Relaxed structures from a DFT study of a free-standing (001) film of 6 cation layers cut from monoclinic (P21/c) HfO2; 2×1 cell, bare, doped with 2 La for Hf and 1 O vacancy per 53 Å² cell

They can include metastable forms, forms that only their symmetry keeps from distorting, and reference structures, such as a clean host or a free molecule. Many lattices were held, and may come from another functional. Learned potentials proposed many of the starting structures, and made any amorphous part.

A film (22 Hf, 2 La and 47 O atoms), relaxed in r2SCAN+rVV10:
71
Lattice="10.1736 0 0 0 5.1829 0 0 0 29.4" pbc="T T F"
O 4.022 1.527 7.011
O 9.115 1.525 7.008
O 1.238 4.182 7.367
O 6.322 4.184 7.356
Hf 7.89 0.248 7.916
Hf 2.803 0.25 7.923
Hf 0.066 2.774 8.168
Hf 5.154 2.778 8.165
O 1.573 1.559 8.672
O 6.662 1.561 8.66
O 3.573 3.882 9.079
O 8.66 3.878 9.067
O 3.942 1.217 9.573
O 9.029 1.211 9.569
O 0.789 3.509 10.111
O 5.884 3.518 10.091
Hf 2.47 2.376 10.483
Hf 7.558 2.38 10.471
Hf 4.708 4.962 10.866
Hf 9.799 4.968 10.871
O 1.274 0.93 11.242
O 6.355 0.937 11.231
O 3.125 3.879 11.821
O 8.219 3.882 11.805
O 3.598 1.355 12.133
O 8.685 1.365 12.121
O 5.452 4.277 12.746
O 0.345 4.313 12.789
Hf 2.057 0.239 13.094
Hf 7.146 0.228 13.069
Hf 4.257 2.82 13.504
Hf 9.353 2.812 13.506
O 0.883 1.731 13.815
O 5.941 1.689 13.821
O 2.688 3.923 14.482
O 7.786 3.921 14.457
O 8.275 1.247 14.688
O 3.187 1.256 14.728
O 10.064 3.439 15.443
O 5.021 3.52 15.364
Hf 1.631 2.381 15.704
Hf 6.713 2.387 15.658
Hf 3.811 4.961 16.137
Hf 8.931 4.995 16.116
O 0.484 0.843 16.385
O 5.483 0.939 16.447
O 2.245 3.874 17.117
O 7.347 3.878 17.071
O 7.846 1.378 17.225
O 2.761 1.368 17.331
O 4.61 4.201 17.983
O 9.606 4.409 18.1
Hf 6.281 0.198 18.235
Hf 1.206 0.257 18.327
Hf 8.477 2.82 18.687
Hf 3.318 2.828 18.795
O 10.152 1.756 18.944
O 4.924 1.495 19.155
O 7.388 1.308 19.671
O 1.763 3.943 19.695
O 6.913 3.959 19.701
O 2.287 1.332 19.91
Hf 5.885 2.439 20.632
O 4.188 3.477 20.709
Hf 0.738 2.44 20.884
O 9.023 3.127 20.86
La 8.313 0.161 21.46
O 0.346 0.66 21.731
La 2.729 5 21.732
O 6.366 1.345 22.163
O 1.764 3.178 22.392

A film (22 Hf, 2 La and 47 O atoms), relaxed in r2SCAN+rVV10:
71
Lattice="10.1736 0 0 0 5.1829 0 0 0 29.4" pbc="T T F"
O 4.015 1.569 7.029
O 9.117 1.561 7.019
O 1.238 4.219 7.386
O 6.313 4.227 7.372
Hf 2.799 0.29 7.943
Hf 7.888 0.287 7.926
Hf 0.064 2.81 8.184
Hf 5.149 2.819 8.182
O 1.57 1.596 8.695
O 6.664 1.607 8.665
O 3.568 3.924 9.102
O 8.658 3.914 9.073
O 9.028 1.247 9.578
O 3.94 1.259 9.592
O 0.784 3.546 10.133
O 5.878 3.554 10.108
Hf 2.467 2.415 10.505
Hf 7.558 2.422 10.479
Hf 4.703 5 10.883
Hf 9.8 5.012 10.887
O 6.358 0.969 11.231
O 1.274 0.97 11.267
O 3.118 3.918 11.846
O 8.222 3.927 11.804
O 8.687 1.412 12.127
O 3.596 1.393 12.155
O 5.448 4.317 12.761
O 0.335 4.369 12.825
Hf 2.055 0.284 13.125
Hf 7.147 0.264 13.067
Hf 9.365 2.843 13.519
Hf 4.245 2.864 13.521
O 5.937 1.731 13.814
O 0.899 1.788 13.84
O 7.801 3.958 14.44
O 2.679 3.964 14.513
O 8.279 1.279 14.681
O 3.191 1.299 14.758
O 5.017 3.565 15.377
O 10.044 3.436 15.506
Hf 6.701 2.429 15.639
Hf 1.646 2.421 15.758
Hf 8.939 5.041 16.101
Hf 3.806 5.003 16.168
O 0.527 0.832 16.378
O 5.476 0.988 16.462
O 7.37 3.916 17.013
O 7.829 1.405 17.19
O 2.261 3.912 17.154
O 2.798 1.406 17.383
O 4.621 4.257 18.025
O 9.579 4.516 18.179
Hf 1.245 0.267 18.334
Hf 6.259 0.282 18.268
Hf 8.472 2.84 18.555
O 0.047 1.875 18.842
Hf 3.453 2.827 18.92
O 5.059 1.584 19.27
O 7.044 4.02 19.586
O 7.581 1.31 19.671
O 1.755 3.922 19.73
O 2.292 1.306 19.955
Hf 0.676 2.403 20.821
O 4.172 3.538 20.807
O 8.976 3.182 20.884
Hf 8.428 5.139 20.916
La 6.154 2.493 21.176
O 0.1 0.569 21.478
La 2.609 4.917 21.738
O 7.011 0.309 22.145
O 1.695 3.027 22.381

A film (22 Hf, 2 La and 47 O atoms), relaxed in r2SCAN+rVV10:
71
Lattice="10.1736 0 0 0 5.1829 0 0 0 29.6" pbc="T T F"
O 3.965 1.59 7.027
O 9.069 1.583 7.025
O 1.205 4.233 7.344
O 6.282 4.245 7.35
Hf 2.745 0.313 7.935
Hf 7.837 0.313 7.931
Hf 0.026 2.847 8.166
Hf 5.109 2.848 8.167
O 1.5 1.601 8.708
O 6.603 1.621 8.679
O 8.624 3.945 9.067
O 3.535 3.954 9.077
O 3.88 1.291 9.594
O 8.97 1.283 9.596
O 0.776 3.63 10.075
O 5.849 3.603 10.08
Hf 2.411 2.445 10.499
Hf 7.505 2.45 10.492
Hf 4.664 5.029 10.869
Hf 9.754 5.033 10.877
O 6.297 1.021 11.256
O 1.175 1.065 11.319
O 3.085 3.949 11.813
O 8.184 3.964 11.796
O 3.53 1.409 12.153
O 8.629 1.444 12.169
O 0.347 4.294 12.75
O 5.425 4.313 12.73
Hf 1.995 0.295 13.119
Hf 7.099 0.291 13.091
Hf 4.217 2.878 13.498
Hf 9.307 2.89 13.546
O 5.872 1.708 13.853
O 0.737 1.666 13.988
O 7.778 3.995 14.434
O 2.648 3.968 14.461
O 3.113 1.312 14.742
O 8.223 1.351 14.756
O 4.989 3.572 15.335
O 10.133 3.693 15.481
Hf 6.632 2.423 15.707
Hf 1.585 2.411 15.77
Hf 3.802 5.016 16.103
Hf 8.88 5.126 16.171
O 5.395 0.999 16.511
O 0.227 1.305 16.778
O 7.354 3.917 16.975
O 2.347 3.827 17.107
O 2.816 1.3 17.348
O 7.63 1.326 17.27
O 4.664 4.186 17.947
Hf 6.337 0.108 18.329
O 9.364 4.796 18.279
Hf 3.563 2.697 18.639
La 1.293 0.053 18.729
La 8.898 2.575 18.663
O 5.021 1.474 19.224
O 1.616 2.75 19.47
O 7.051 3.82 19.673
O 7.372 1.136 20.114
O 4.249 3.568 20.561
O 9.714 3.588 20.791
O 2.285 0.73 20.926
Hf 5.951 2.383 20.984
Hf 8.22 4.791 21.218
Hf 1.014 2.358 21.424
O 9.718 1.002 21.66
Hf 3.552 4.831 21.876
O 5.012 1.007 22.129
O 6.982 3.604 22.228
O 2.201 3.48 22.575

A film (22 Hf, 2 La and 47 O atoms), relaxed in r2SCAN+rVV10:
71
Lattice="10.1736 0 0 0 5.1829 0 0 0 29.5" pbc="T T F"
O 3.943 1.584 7.02
O 9.029 1.585 6.995
O 1.191 4.229 7.293
O 6.265 4.234 7.309
Hf 2.714 0.31 7.919
Hf 7.803 0.317 7.905
Hf 0.005 2.853 8.123
Hf 5.086 2.856 8.143
O 1.463 1.597 8.685
O 6.554 1.603 8.682
O 8.608 3.957 9.033
O 3.518 3.955 9.051
O 3.838 1.292 9.597
O 8.933 1.299 9.565
O 5.846 3.644 10.037
O 0.772 3.657 10
Hf 7.469 2.448 10.471
Hf 2.377 2.456 10.485
Hf 9.735 5.034 10.825
Hf 4.637 5.029 10.855
O 1.138 1.085 11.298
O 6.225 1.074 11.292
O 3.073 3.964 11.784
O 8.162 3.964 11.767
O 8.585 1.422 12.128
O 3.491 1.433 12.176
O 0.37 4.234 12.625
O 5.424 4.267 12.703
Hf 1.967 0.288 13.1
Hf 7.057 0.294 13.08
Hf 4.191 2.889 13.526
Hf 9.288 2.894 13.469
O 0.664 1.598 13.961
O 5.771 1.634 13.954
O 2.678 3.995 14.43
O 7.75 3.975 14.406
O 8.156 1.326 14.706
O 3.072 1.362 14.77
O 0.015 3.781 15.206
O 5.065 3.723 15.415
Hf 1.483 2.425 15.729
Hf 6.61 2.364 15.737
Hf 8.873 5.044 16.056
Hf 3.768 5.084 16.156
O 5.175 1.356 16.734
O 10.113 1.459 16.722
O 7.558 3.703 16.988
O 2.314 3.802 17
O 7.706 1.135 17.298
O 2.379 1.165 17.26
O 9.835 4.182 17.861
O 4.34 4.709 18.232
Hf 8.944 2.435 18.317
Hf 1.332 5.112 18.505
La 3.866 2.4 18.576
La 6.489 4.967 18.797
O 0.043 1.313 19.381
O 7.152 2.677 19.438
O 2.166 3.656 19.677
O 2.426 0.979 20.147
O 4.936 3.472 20.587
O 9.742 3.594 20.566
O 7.561 0.561 20.877
Hf 1.058 2.277 21.077
Hf 3.431 4.65 21.138
Hf 6.411 2.246 21.299
O 4.889 0.893 21.463
Hf 8.879 4.744 21.85
O 0.084 0.972 22.247
O 2.256 3.477 22.222
O 7.549 3.337 22.505

A film (22 Hf, 2 La and 47 O atoms), relaxed in r2SCAN+rVV10:
71
Lattice="10.1736 0 0 0 5.1829 0 0 0 29.4" pbc="T T F"
O 3.837 1.548 6.986
O 8.938 1.542 7.001
O 1.088 4.19 7.281
O 6.179 4.195 7.277
Hf 2.612 0.278 7.893
Hf 7.704 0.274 7.9
Hf 4.993 2.818 8.107
Hf 10.078 2.819 8.12
O 1.357 1.554 8.681
O 6.456 1.566 8.657
O 3.427 3.927 9.021
O 8.511 3.917 9.031
O 3.742 1.269 9.556
O 8.828 1.258 9.58
O 0.677 3.628 9.998
O 5.76 3.612 9.985
Hf 2.274 2.409 10.463
Hf 7.367 2.419 10.467
Hf 4.549 4.996 10.804
Hf 9.63 4.992 10.835
O 6.143 1.027 11.254
O 1.02 1.062 11.309
O 2.978 3.923 11.76
O 8.071 3.918 11.768
O 3.389 1.381 12.117
O 8.485 1.377 12.174
O 0.274 4.189 12.643
O 5.352 4.212 12.602
Hf 6.95 0.248 13.073
Hf 1.871 0.258 13.091
Hf 4.077 2.873 13.441
Hf 9.221 2.844 13.503
O 5.67 1.619 13.857
O 0.574 1.544 14.005
O 2.566 3.949 14.422
O 7.687 3.948 14.413
O 2.997 1.323 14.698
O 8.015 1.289 14.803
O 5.027 3.792 15.167
O 10.098 3.715 15.273
Hf 6.45 2.422 15.633
Hf 1.458 2.361 15.764
Hf 8.764 4.969 16.113
Hf 3.737 5.053 16.092
O 5.054 1.426 16.605
O 10.033 1.38 16.749
O 7.398 3.593 17.033
O 2.423 3.695 17.022
O 2.446 1.12 17.223
O 7.58 0.927 17.599
O 9.659 4.134 17.851
O 4.816 4.425 17.903
Hf 8.902 2.359 18.285
La 3.968 2.384 18.508
Hf 6.581 4.795 18.82
La 1.315 4.978 18.772
O 0.332 1.866 19.448
O 7.618 3.211 19.599
O 5.413 1.069 19.778
O 2.719 1.174 20.381
O 7.825 0.72 20.521
O 5.374 3.754 20.49
O 0.091 4.026 20.824
Hf 4.217 0.055 21.186
Hf 6.598 2.319 21.247
Hf 1.216 2.368 21.186
O 2.724 3.771 21.215
Hf 8.95 4.967 21.816
O 0.088 1.25 22.388
O 5.313 1.179 22.371
O 7.742 3.485 22.414

A film (22 Hf, 2 La and 47 O atoms), relaxed in r2SCAN+rVV10:
71
Lattice="10.1736 0 0 0 5.1829 0 0 0 29.5" pbc="T T F"
O 8.56 1.004 6.996
O 6.191 3.619 7.083
O 0.857 3.735 7.333
O 3.649 0.88 7.457
Hf 9.774 2.275 7.988
Hf 7.415 4.927 8.025
Hf 4.926 2.393 8.051
Hf 2.222 4.877 8.309
O 1.116 1.315 8.796
O 6.053 0.947 8.913
O 3.399 3.3 9.007
O 8.605 3.598 8.997
O 8.651 1.07 9.578
O 5.923 3.49 9.667
O 1.037 3.962 10.068
O 3.246 0.539 10.172
Hf 2.135 2.293 10.494
Hf 7.444 2.366 10.636
Hf 5.033 5.038 10.618
Hf 9.643 4.992 10.92
O 0.773 1.238 11.441
O 5.939 1.374 11.477
O 7.787 4.174 11.456
O 8.527 1.611 12.277
O 3.058 2.408 12.275
O 4.739 4.437 12.52
O 0.05 4.131 12.677
La 2.124 0.115 13.119
La 6.952 0.067 13.46
Hf 9.52 2.637 13.839
Hf 4.373 2.852 13.838
O 6.14 2.053 14.126
O 0.953 1.612 14.297
O 8.176 3.843 14.838
O 2.989 3.938 14.868
O 3.45 1.378 15.027
O 8.415 1.301 15.155
O 5.461 4.001 15.376
O 0.355 3.746 15.511
Hf 1.856 2.468 16.026
Hf 6.941 2.554 16.035
Hf 9.226 5.02 16.398
Hf 4.067 5.083 16.413
O 5.664 1.184 16.808
O 0.604 1.112 16.877
O 2.556 3.946 17.393
O 7.642 4.009 17.365
O 2.982 1.405 17.719
O 8.042 1.459 17.756
O 4.959 4.249 18.137
O 10.019 4.263 18.215
Hf 6.505 0.356 18.64
Hf 1.407 0.339 18.682
Hf 3.678 2.927 19.022
Hf 8.759 2.923 19.055
O 0.191 1.712 19.515
O 5.278 1.709 19.488
O 2.22 4.078 19.938
O 7.307 4.114 19.927
O 2.537 1.423 20.46
O 7.625 1.449 20.486
O 4.609 3.804 20.787
O 9.684 3.787 20.844
Hf 0.972 2.527 21.386
Hf 6.051 2.534 21.373
Hf 3.35 5.069 21.59
Hf 8.428 5.078 21.602
O 4.865 1.165 22.21
O 9.963 1.154 22.223
O 2.136 3.793 22.504
O 7.191 3.809 22.499

A film (22 Hf, 2 La and 47 O atoms), relaxed in r2SCAN+rVV10:
71
Lattice="10.1736 0 0 0 5.1829 0 0 0 29.4" pbc="T T F"
O 3.826 1.476 6.995
O 8.932 1.466 6.992
O 6.181 4.106 7.218
O 1.076 4.13 7.316
Hf 2.598 0.224 7.918
Hf 7.698 0.181 7.872
Hf 10.061 2.744 8.126
Hf 5 2.755 8.081
O 6.433 1.465 8.635
O 1.348 1.502 8.699
O 8.505 3.837 9.002
O 3.438 3.86 9.02
O 3.71 1.213 9.585
O 8.813 1.153 9.56
O 5.81 3.587 9.92
O 0.643 3.533 10.045
Hf 7.332 2.291 10.448
Hf 2.275 2.383 10.489
Hf 4.558 4.915 10.765
Hf 9.631 4.943 10.848
O 1.063 0.975 11.305
O 6.06 1.015 11.27
O 2.871 3.961 11.737
O 8.19 3.696 11.76
O 8.571 1.219 12.108
O 3.42 1.416 12.228
O 5.226 4.028 12.487
O 0.294 4.2 12.825
Hf 1.948 0.22 13.09
La 6.914 0.012 13.332
Hf 9.292 2.632 13.324
Hf 4.143 2.801 13.585
O 0.743 1.67 13.901
O 5.927 1.953 14.086
O 2.8 4.099 14.532
O 8.492 3.807 14.865
O 8.277 1.343 15.04
O 3.259 1.413 14.953
O 5.364 4.02 15.305
Hf 6.737 2.538 15.873
La 1.418 2.629 15.97
Hf 3.973 5.164 16.238
Hf 8.894 5.127 16.394
O 0.595 0.551 16.542
O 5.55 1.223 16.801
O 7.473 3.905 17.317
O 2.625 4.018 17.321
O 7.961 1.31 17.676
O 2.818 1.375 17.725
O 9.995 3.886 17.872
O 4.903 4.208 18.056
Hf 1.354 0.137 18.531
Hf 6.369 0.253 18.607
Hf 8.658 2.807 18.945
Hf 3.643 2.867 18.892
O 0.071 1.507 19.302
O 5.186 1.632 19.459
O 2.11 3.889 19.822
O 7.237 4.02 19.847
O 2.417 1.238 20.402
O 7.524 1.347 20.419
O 9.632 3.691 20.63
O 4.534 3.73 20.717
Hf 0.908 2.403 21.226
Hf 5.951 2.429 21.322
Hf 3.253 4.958 21.535
Hf 8.369 4.96 21.476
O 9.886 1.047 22.075
O 4.753 1.071 22.165
O 2.02 3.65 22.394
O 7.146 3.703 22.408

A film (22 Hf, 2 La and 47 O atoms), relaxed in r2SCAN+rVV10:
71
Lattice="10.1736 0 0 0 5.1829 0 0 0 29.5" pbc="T T F"
O 8.867 1.448 7.02
O 3.674 1.558 7.059
O 1.012 4.167 7.285
O 6.017 4.174 7.289
Hf 7.583 0.208 7.906
Hf 2.45 0.3 7.971
Hf 9.969 2.799 8.104
Hf 4.875 2.799 8.153
O 6.329 1.515 8.697
O 1.195 1.533 8.865
O 8.335 3.76 8.874
O 3.374 3.99 9.013
O 8.704 1.128 9.593
O 3.61 1.39 9.653
O 0.547 3.742 9.95
O 5.701 3.632 10.083
Hf 7.298 2.364 10.461
Hf 2.182 2.614 10.535
Hf 4.496 5.09 10.771
Hf 9.702 5.148 10.941
O 6.028 1.09 11.33
O 2.657 4.388 11.493
O 0.821 1.469 11.587
O 8.275 3.786 11.709
O 8.464 1.291 12.157
O 3.29 1.79 12.29
O 4.78 4.447 12.743
O 0.412 4.312 12.785
Hf 2.106 0.319 13.196
Hf 9.566 2.633 13.151
La 6.912 5.125 13.301
Hf 4.251 2.827 13.795
O 6.124 2.117 13.969
O 0.737 1.549 14.115
O 2.743 4.058 14.633
O 8.784 3.509 14.917
O 3.319 1.334 14.961
O 8.089 0.982 15.131
O 5.323 3.869 15.449
Hf 6.814 2.39 15.907
La 1.368 2.56 16.085
Hf 3.958 5.081 16.336
Hf 8.941 4.936 16.426
O 0.603 0.458 16.67
O 5.571 1.128 16.81
O 7.499 3.762 17.336
O 2.642 3.912 17.415
O 8.016 1.174 17.741
O 2.845 1.272 17.792
O 10.039 3.739 17.97
O 4.91 4.142 18.141
Hf 1.377 0.027 18.627
Hf 6.415 0.149 18.65
Hf 8.69 2.666 19.021
Hf 3.676 2.768 18.962
O 0.09 1.372 19.416
O 5.242 1.543 19.494
O 2.137 3.767 19.91
O 7.28 3.919 19.885
O 2.445 1.115 20.476
O 7.557 1.237 20.485
O 9.658 3.559 20.716
O 4.558 3.606 20.79
Hf 0.933 2.277 21.315
Hf 5.978 2.307 21.381
Hf 8.4 4.844 21.537
Hf 3.275 4.83 21.61
O 4.783 0.947 22.218
O 9.912 0.92 22.166
O 2.049 3.525 22.48
O 7.167 3.59 22.458

A film (22 Hf, 2 La and 47 O atoms), relaxed in r2SCAN+rVV10:
71
Lattice="10.1736 0 0 0 5.1829 0 0 0 29.2" pbc="T T F"
O 3.281 1.732 7.043
O 8.29 1.841 6.982
O 0.572 4.408 7.127
O 5.662 4.365 7.256
Hf 2.006 0.482 7.912
Hf 7.104 0.547 7.907
Hf 9.512 3.125 8.02
Hf 4.457 3.038 8.106
O 0.696 1.777 8.648
O 5.75 1.66 8.841
O 8.055 4.275 8.938
O 2.929 4.13 8.967
O 3.045 1.419 9.626
O 8.183 1.592 9.565
O 0.287 4.111 9.796
O 5.281 3.91 9.966
Hf 1.584 2.639 10.423
Hf 6.702 2.552 10.583
Hf 9.107 0.114 10.75
Hf 3.921 5.141 10.797
O 0.112 1.751 11.369
O 5.233 1.453 11.608
O 2.58 3.878 11.709
O 7.645 4.034 11.679
O 2.679 1.254 12.146
O 7.725 1.351 12.064
O 10.139 4.627 12.437
O 4.939 4.217 12.623
Hf 6.546 0.113 13.171
Hf 4.002 2.414 13.175
La 9.168 2.703 13.297
Hf 1.654 5.143 13.421
O 5.512 1.511 14.296
O 2.893 3.737 14.296
O 0.474 1.324 14.515
O 6.791 3.863 14.6
O 2.933 1.218 14.685
O 8.07 1.032 14.904
O 0.514 3.987 14.905
Hf 1.754 2.582 15.78
La 4.413 5.023 15.903
Hf 9.578 0.128 16.026
Hf 7.035 2.429 16.029
O 8.643 3.507 16.578
O 3.442 3.097 16.763
O 5.856 1.192 17.136
O 0.728 1.288 17.055
O 5.936 3.691 17.521
O 0.828 3.847 17.492
O 8.347 1.088 17.593
O 3.296 0.792 17.831
Hf 4.474 2.429 18.45
Hf 9.659 2.584 18.404
Hf 6.878 5.173 18.619
Hf 1.823 5.087 18.778
O 8.302 3.817 19.235
O 3.122 3.616 19.404
O 5.399 0.954 19.636
O 0.363 1.124 19.575
O 0.48 3.598 20.233
O 5.53 3.455 20.26
O 7.833 0.885 20.359
O 2.713 0.768 20.551
Hf 9.127 4.691 21.093
Hf 4.073 4.605 21.179
Hf 6.48 2 21.292
Hf 1.405 2.065 21.288
O 7.922 3.364 21.944
O 2.839 3.321 22.072
O 5.294 0.706 22.218
O 0.13 0.814 22.157
